Relaxed structures: P63/mmc Be(0001) on Im-3m W(110)

8 cells of Be(0001) on 5 of W(110), with [11-20] along [1-10]; the film is strained by +0.8% and −1.2% in the plane and +0.1% along its normal. The learned potential PET-MAD placed the film on the substrate, for up to three pairs of terminations. DFT then relaxed up to 6 Å on each side of the interface, with the rest of the substrate held and the rest of the film rigid, and the same atoms of each slab alone.

The interface (Be48W30), relaxed in r2SCAN+rVV10:
78
Lattice="-3.6475 2.5792 0 -6.3832 -5.1584 0 0 0 35.84" pbc="T T F"
W -8.206 -3.866 6.813
W -5.47 -3.866 6.813
W -6.382 -1.287 6.813
W -3.647 -1.287 6.813
W -4.559 1.292 6.813
W -6.382 -5.157 8.964
W -7.294 -2.578 8.964
W -4.558 -2.578 8.964
W -5.47 0.001 8.964
W -2.734 0.001 8.964
W -5.471 -3.869 11.192
W -6.383 -1.29 11.192
W -3.648 -1.29 11.192
W -4.559 1.29 11.192
W -1.824 1.29 11.192
W -7.296 -2.581 13.427
W -4.559 -2.578 13.442
W -5.472 0.002 13.429
W -2.738 -0.001 13.429
W -0.001 0.001 13.425
W -4.556 1.296 15.649
W -1.835 1.276 15.642
W -5.466 -3.86 15.657
W -6.384 -1.29 15.67
W -3.653 -1.295 15.68
W -7.303 -2.592 17.812
W -5.474 0.003 17.838
W -6.353 -5.117 17.851
W -2.769 -0.037 17.918
W -4.564 -2.583 18.079
Be -6.428 -1.347 19.787
Be -4.275 1.695 19.909
Be -6.588 -3.567 19.961
Be -8.462 -2.24 19.964
Be -2.658 -1.712 19.994
Be -4.384 -0.497 19.992
Be -2.248 0.69 20.085
Be -4.596 -2.63 20.381
Be -6.144 -4.821 21.811
Be -5.707 -0.329 21.846
Be -7.96 -3.52 21.867
Be -5.928 -2.566 21.943
Be -3.844 -1.565 21.939
Be -7.738 -1.286 21.94
Be -1.805 -0.632 21.864
Be -3.642 0.665 21.863
Be -6.672 -3.634 23.671
Be -4.619 -2.656 23.709
Be -8.505 -2.333 23.674
Be -2.556 -1.685 23.675
Be -6.439 -1.359 23.677
Be -4.393 -0.387 23.676
Be -2.341 0.57 23.67
Be -4.161 1.861 23.657
Be -6.149 -4.815 25.47
Be -7.973 -3.525 25.47
Be -5.921 -2.558 25.47
Be -3.869 -1.591 25.47
Be -7.745 -1.268 25.47
Be -1.817 -0.624 25.47
Be -5.693 -0.301 25.47
Be -3.641 0.666 25.47
Be -6.672 -3.62 27.257
Be -4.62 -2.652 27.257
Be -8.496 -2.33 27.257
Be -2.568 -1.685 27.257
Be -6.444 -1.363 27.257
Be -4.392 -0.396 27.257
Be -2.341 0.572 27.257
Be -4.164 1.861 27.257
Be -6.148 -4.817 29.088
Be -7.971 -3.528 29.088
Be -5.92 -2.561 29.088
Be -3.868 -1.593 29.088
Be -7.743 -1.271 29.088
Be -1.816 -0.626 29.088
Be -5.692 -0.304 29.088
Be -3.64 0.663 29.088

The strained slab of P63/mmc Be(0001) alone (Be48), relaxed in r2SCAN+rVV10:
48
Lattice="-3.6475 2.5792 0 -6.3832 -5.1584 0 0 0 22.4" pbc="T T F"
Be -6.669 -3.637 6.679
Be -4.617 -2.67 6.679
Be -8.493 -2.348 6.679
Be -2.565 -1.703 6.679
Be -6.441 -1.38 6.679
Be -4.389 -0.413 6.679
Be -2.337 0.554 6.679
Be -4.161 1.844 6.679
Be -6.149 -4.833 8.506
Be -7.972 -3.543 8.506
Be -5.921 -2.576 8.506
Be -3.869 -1.609 8.506
Be -7.744 -1.286 8.506
Be -1.817 -0.641 8.506
Be -5.693 -0.319 8.506
Be -3.641 0.648 8.506
Be -6.679 -3.625 10.294
Be -4.627 -2.658 10.294
Be -8.502 -2.336 10.294
Be -2.575 -1.691 10.294
Be -6.451 -1.369 10.294
Be -4.399 -0.401 10.294
Be -2.347 0.566 10.294
Be -4.171 1.855 10.294
Be -6.155 -4.82 12.089
Be -7.979 -3.531 12.089
Be -5.927 -2.563 12.089
Be -3.875 -1.596 12.089
Be -7.751 -1.274 12.089
Be -1.823 -0.629 12.089
Be -5.699 -0.307 12.089
Be -3.647 0.661 12.089
Be -6.678 -3.625 13.876
Be -4.626 -2.658 13.876
Be -8.502 -2.336 13.876
Be -2.574 -1.691 13.876
Be -6.45 -1.368 13.876
Be -4.398 -0.401 13.876
Be -2.346 0.566 13.876
Be -4.17 1.856 13.876
Be -6.153 -4.823 15.706
Be -7.977 -3.533 15.706
Be -5.925 -2.566 15.706
Be -3.874 -1.599 15.706
Be -7.749 -1.276 15.706
Be -1.822 -0.632 15.706
Be -5.698 -0.309 15.706
Be -3.646 0.658 15.706
